Relaxed surfaces of TeO2 (I-42d)

Miller indices refer to the conventional cell with roughly a = 6.9 Å, c = 7.3 Å. A slab's termination, or an adsorbate's site, needn't be the most stable one. Unless it was free, the lattice is the bulk crystal's, which may come from another functional.

A (101) slab (48 O and 24 Te atoms), relaxed in r2SCAN+rVV10 with the first 26 atoms held:
72
Lattice="6.817 0 0 0 10.0487 0 0 0 29.2853" pbc="T T F"
Te 1.694 3.99 12.138
Te 5.103 9.014 12.138
O 3.82 0.125 12.926
O 0.412 5.149 12.926
Te 1.704 0.315 13.398
O 4.905 3.45 13.4
Te 5.113 5.339 13.398
O 1.496 8.475 13.4
O 6.405 0.8 13.549
O 2.997 5.824 13.549
O 1.912 2.892 14.005
O 5.321 7.916 14.005
Te 5.123 1.677 14.643
Te 1.714 6.702 14.643
O 1.912 0.463 15.28
O 5.321 5.487 15.28
O 6.405 2.554 15.736
O 2.997 7.579 15.736
Te 1.704 3.04 15.888
O 1.496 4.928 15.886
Te 5.113 8.064 15.888
O 4.905 9.953 15.886
O 3.82 3.23 16.359
O 0.412 8.254 16.359
Te 5.103 4.389 17.147
Te 1.694 9.414 17.147
Te 5.557 3.794 7.645
O 0.736 3.53 7.801
O 3.543 4.459 8.002
Te 1.785 5.19 8.149
O 6.014 5.517 8.34
O 0.203 9.998 8.313
O 4.95 8.021 8.352
Te 4.995 9.924 8.408
O 2.912 0.259 8.48
O 5.334 2.544 9.028
O 2.109 7.432 8.971
Te 1.45 0.796 9.485
Te 4.819 6.52 9.659
O 1.617 5.12 10.027
O 5.055 0.074 10.279
O 6.387 7.166 10.53
Te 1.557 7.399 10.726
O 1.386 9.404 10.794
O 3.083 2.44 10.877
O 4.91 4.61 10.918
Te 4.924 2.711 11.068
O 3.923 7.739 11.345
O 0.479 2.767 11.535
O 3.887 5.611 17.751
O 0.515 0.64 17.941
Te 1.515 5.668 18.217
O 1.501 3.769 18.367
O 6.492 5.938 18.408
O 4.795 9.023 18.492
Te 4.965 0.98 18.56
O 2.978 1.213 18.755
O 1.646 8.305 19.006
O 5.026 3.259 19.259
Te 1.411 1.859 19.626
Te 4.859 7.583 19.8
O 5.518 0.947 20.314
O 1.926 5.834 20.258
O 6.321 8.12 20.805
O 1.541 0.357 20.933
O 2.605 2.862 20.945
Te 1.587 8.503 20.877
O 3.612 8.43 20.972
Te 5.194 3.189 21.136
O 0.134 3.919 21.283
O 4.145 4.849 21.484
Te 2.149 4.585 21.64

A (101) slab (24 O and 12 Te atoms), relaxed in r2SCAN+rVV10 with the first 16 atoms held:
36
Lattice="6.0714 0 0 2.2443 5.6414 0 0 0 28.8134" pbc="T T F"
O 3.823 3.091 11.667
Te 4.854 1.234 12.138
O 6.534 2.122 12.14
O 7.885 4.851 12.29
O 4.849 5.601 12.746
Te 1.808 3.298 13.383
O 4.615 1.323 14.021
O 6.433 3.866 14.477
O 3.397 4.113 14.626
Te 4.843 5.345 14.628
O 1.254 1.348 15.1
Te 5.646 1.759 15.888
O 5.406 0.046 16.675
Te 2.61 3.83 17.147
O 4.29 4.718 17.149
O 3.396 1.806 17.298
O 3.654 2.278 7.015
O 4.587 5.285 7.064
Te 2.904 4.027 7.273
O 7.132 3.307 7.829
Te 3.637 0.592 8.087
O 3.163 4.135 9.118
O 2.455 1.232 9.376
O 5.599 1.575 9.49
Te 6.978 2.781 9.687
O 5.743 4.497 10.041
Te 4.041 4.809 10.88
O 6.424 2.547 17.799
Te 3.399 0.266 18.44
O 2.321 3.988 19.051
O 1.869 0.783 19.408
O 4.927 0.993 19.695
Te 6.359 2.214 19.66
O 5.05 3.858 19.991
Te 3.338 4.231 20.766
O 2.846 2.672 21.491

A (213) slab (48 O and 24 Te atoms), relaxed in r2SCAN+rVV10 with the first 33 atoms held:
72
Lattice="6.0714 0 0 -2.2443 14.7551 0 0 0 28.1952" pbc="T T F"
O 3.726 5.643 11.493
O -0.203 13.915 11.491
Te 1.488 9.859 11.852
Te 4.513 7.495 12.323
O 2.508 13.525 12.497
O 2.833 8.331 12.622
Te 1.477 5.12 12.804
O 2.934 1.317 12.932
O -0.102 1.599 12.875
O -1.554 11.809 13.234
Te 4.524 2.759 13.291
O -0.203 4.466 13.406
O -0.528 9.083 13.397
O 1.482 10.95 13.408
Te 1.488 0.411 13.767
Te 2.268 12.802 14.238
O 2.508 4.076 14.412
O 0.589 13.638 14.537
Te -0.768 10.426 14.719
O 0.689 6.623 14.847
O 3.725 6.906 14.79
O 4.518 2.36 15.149
Te 2.279 8.066 15.206
O 1.482 1.501 15.323
O 3.624 9.773 15.321
O 3.299 14.389 15.312
Te -0.756 5.717 15.682
Te 2.268 3.353 16.153
O 0.264 9.382 16.327
O 0.589 4.189 16.452
Te 5.304 0.977 16.634
O 1.481 12.212 16.704
O -1.555 11.93 16.762
O 1.015 0.521 7.028
O 4.025 0.04 7.101
Te 2.454 1.484 7.695
Te 3.221 14.228 8.123
O 1.335 2.915 8.723
O 5.084 5.774 9.005
O 5.458 1.002 9.23
O 2.107 6.082 9.203
O 2.479 0.613 9.369
Te 0.34 7.003 9.624
O 2.115 13.362 9.655
Te 3.487 4.84 9.818
Te 0.594 2.266 10.381
O 5.133 3.286 10.592
O -1.187 8.163 10.597
Te 1.436 14.633 10.929
O -0.026 11.011 10.977
O 3.003 10.682 11.057
O 1.799 3.847 11.388
O 0.549 6.408 11.399
Te -1.553 12.046 11.353
Te 0.168 13.505 17.021
O 3.545 0.429 17.138
O 3.265 4.951 17.1
O 2.326 7.727 17.1
O -0.797 6.877 17.155
Te 3.166 10.938 17.564
Te -0.02 8.794 18.109
O 3.786 14.542 18.134
Te 2.99 6.339 18.406
O 4.288 9.433 18.371
O 0.182 13.192 18.919
O 0.716 10.45 18.972
O 1.38 5.971 19.093
O 3.192 12.002 19.17
Te 3.801 13.719 19.955
Te 0.776 11.952 20.334
O 2.071 13.685 20.712
O -0.949 12.276 21.007

A (211) slab (32 O and 16 Te atoms), relaxed in r2SCAN+rVV10 with the first 20 atoms held:
48
Lattice="6.0714 0 0 0.6615 10.0269 0 0 0 25.2686" pbc="T T F"
O 6.404 8.91 10.633
O 3.266 3.743 10.717
Te 5.516 5.151 10.827
O 1.124 5.919 11.273
O 4.485 6.996 11.347
O 4.85 1.376 11.35
Te 4.724 8.872 11.52
O 1.815 1.515 11.603
Te 3.26 2.581 12.22
O 5.276 4.287 12.503
O 2.475 8.209 12.766
Te 2.469 6.317 12.937
O 1.916 3.771 13.45
O 5.511 8.63 13.535
Te 1.027 0.011 13.645
O 2.707 0.779 14.09
O 6.068 1.856 14.164
O 1.023 6.263 14.168
Te 6.307 3.733 14.338
O 4.059 6.402 14.421
O 4.87 8.599 7.146
Te 4.841 6.744 7.386
Te 3.314 0.281 7.985
O 4.274 4.143 8.034
O 1.655 9.12 7.999
O 3.279 6.665 8.408
O 4.903 1.172 8.491
O 2.287 2.08 8.567
O 6.293 6.677 8.664
Te 2.638 3.928 8.81
Te 1.724 7.912 9.352
O 3.724 9.386 9.644
Te 0.148 1.473 10.028
O 0.264 3.368 10.02
Te 5.516 7.43 15.037
O 1.459 9.212 15.447
O 4.177 3.176 15.705
Te 4.367 1.343 16.061
O 1.193 3.36 16.138
O 4.206 8.739 16.275
Te 3.3 5.037 16.437
O 4.937 5.66 16.934
O 2.183 6.889 17.042
Te 2.507 8.706 17.031
O 2.735 1.307 17.309
O 5.713 1.46 17.395
Te 1.435 2.653 17.831
O 2.807 4.088 18.077

A (110) slab (24 O and 12 Te atoms), relaxed in r2SCAN+rVV10 with the first 14 atoms held:
36
Lattice="6.0714 0 0 -1.5828 5.8615 0 0 0 28.7072" pbc="T T F"
Te 0.897 5.125 11.936
Te 4.713 2.202 11.95
O 4.719 3.944 12.71
O 3.268 1.564 13.004
O 0.232 1.564 13.293
O 1.684 3.944 13.587
Te 1.678 2.202 14.347
Te 3.933 5.125 14.361
O -0.459 5.584 15.12
O 3.693 3.562 15.415
O 4.485 0.631 15.703
O 0.333 2.653 15.997
Te 4.724 2.194 16.757
Te 0.886 5.133 16.771
Te 1.127 5.417 7.256
O -0.409 4.669 7.898
O 2.663 1.278 7.965
O 2.442 4.573 8.402
O 5.459 1.066 8.982
Te 1.659 2.181 9.561
Te 3.941 5.212 9.57
O 3.25 2.702 10.436
O 1.482 0.533 10.549
O 0.58 3.599 10.873
O 2.612 5.542 11.147
O 2.425 1.036 17.56
O -0.504 4.429 17.834
O 2.372 4.501 18.158
O 5.588 0.911 18.271
Te 1.76 2.233 19.137
Te 3.918 5.101 19.146
O 3.433 2.617 19.725
O 1.534 0.619 20.305
O 2.784 5.835 20.742
O 0.787 3.754 20.809
Te 1.109 5.432 21.451

A (312) slab (48 O and 24 Te atoms), relaxed in r2SCAN+rVV10 with the first 27 atoms held:
72
Lattice="6.0714 0 0 2.9058 15.178 0 0 0 26.3026" pbc="T T F"
O 5.512 13.331 11.095
O 6.302 5.129 11.218
O 8.548 13.514 11.318
O 3.032 1.227 11.688
Te 6.296 3.302 11.737
Te 5.516 7.09 11.743
Te 4.724 10.875 11.732
Te 3.922 14.676 11.726
O 3.266 5.686 11.895
O 4.485 8.999 11.91
O 7.196 7.927 12.037
O 5.743 0.895 12.715
O 4.85 3.478 12.957
O 2.475 10.455 13.079
O 1.815 3.661 13.179
O 5.276 6.553 13.549
Te 4.063 1.023 13.593
Te 3.26 4.824 13.588
Te 2.469 8.627 13.599
Te 7.76 12.415 13.604
O 5.511 11.012 13.757
O 6.729 14.324 13.772
O 3.368 13.253 13.899
O 1.916 6.221 14.576
O 7.095 8.803 14.819
O 1.813 0.602 14.941
O 4.059 8.986 15.041
O 1.972 0.289 7.366
O 4.861 9.791 7.495
Te 3.959 11.649 7.992
Te 0.358 0.174 8.131
Te 4.84 8.017 8.061
O 7.737 10.455 8.212
O 5.558 12.604 8.334
O 2.913 13.468 8.277
O 3.269 8.123 9.088
O 4.279 5.592 9.176
O 6.295 8.181 9.331
O 7.013 15.003 9.452
Te 7.819 9.515 9.762
O 3.716 11.022 9.794
Te 6.881 13.137 9.784
Te 3.397 1.733 9.89
O 0.999 0.399 10.011
Te 2.643 5.499 9.975
O 2.374 3.642 10.133
O 5.061 2.559 10.161
O 6.405 10.755 10.87
O 4.966 1.06 15.448
Te 1.041 2.668 15.407
Te 6.311 6.326 15.484
Te 5.521 10.1 15.453
O 7.535 11.937 15.53
O 5.981 4.453 15.691
Te 5.021 14.095 15.655
O 2.677 3.376 15.866
O 4.199 11.601 16.449
O 4.113 6.008 16.913
O 3.368 14.29 16.887
O 6.372 14.543 16.962
Te 5.241 0.521 17.203
O 0.547 2.022 17.184
Te 2.498 11.72 17.183
O 7.267 6.259 17.299
Te 3.269 8.028 17.269
O 2.169 9.93 17.512
O 4.922 8.701 17.638
Te 4.256 4.365 17.787
O 2.688 4.61 18.99
O 5.61 4.855 19.003
Te 1.367 6.006 19.137
O 2.742 7.475 19.056

A (310) slab (40 O and 20 Te atoms), relaxed in r2SCAN+rVV10 with the first 20 atoms held:
60
Lattice="7.3827 0 0 -3.6914 10.7787 0 0 0 25.02" pbc="T T F"
O 2.309 1.292 10.565
O -2.309 7.334 10.568
O 6.919 1.16 10.96
Te -0.923 3.237 11.423
Te 2.769 3.23 11.441
O 3.228 5.307 11.904
O -1.382 5.175 12.299
O -2.309 9.912 12.296
O 0.463 10.307 12.428
Te 0.923 6.477 12.513
Te 4.614 6.458 12.507
O 4.155 2.627 12.592
O 1.382 3.022 12.724
O 2.309 7.759 12.721
O -0.463 7.627 13.116
Te -0.923 9.704 13.579
Te 2.769 9.698 13.597
O 6.919 0.996 14.06
O 2.309 0.864 14.455
O 1.382 5.6 14.452
Te 6.672 0.522 7.354
O -0.324 2.832 7.532
O 3.022 9.337 7.608
O 0.743 7.843 7.795
Te 0.966 3.993 8.231
O 2.536 3.001 8.282
Te 4.59 4.271 8.321
O 0.809 0.665 8.443
O 5.12 0.778 8.37
O -1.246 5.502 8.547
O 3.379 5.541 8.774
Te 2.238 8.028 8.867
Te -1.045 7.425 9.14
O -0.646 9.785 9.661
O 5.05 3.393 10.069
O 0.457 3.853 10.203
O 0.491 7.076 10.239
O 2.004 9.46 10.191
Te 4.407 0.13 10.282
Te -2.737 10.761 10.323
Te 4.407 2.026 14.738
Te 0.954 2.173 14.697
O 5.696 3.474 14.829
O 4.182 5.858 14.781
O 4.149 9.081 14.817
O 1.359 9.541 14.951
O 3.045 3.149 15.359
Te 2.646 5.509 15.88
Te -1.453 4.906 16.153
O -0.313 7.393 16.246
O 2.446 7.433 16.473
O 0.809 1.491 16.577
O 5.12 1.378 16.65
Te 0.899 8.663 16.699
O -1.156 9.934 16.738
Te -2.726 8.942 16.789
O 4.435 5.091 17.225
O -0.669 3.598 17.412
O 3.367 10.103 17.488
Te 6.672 1.633 17.666
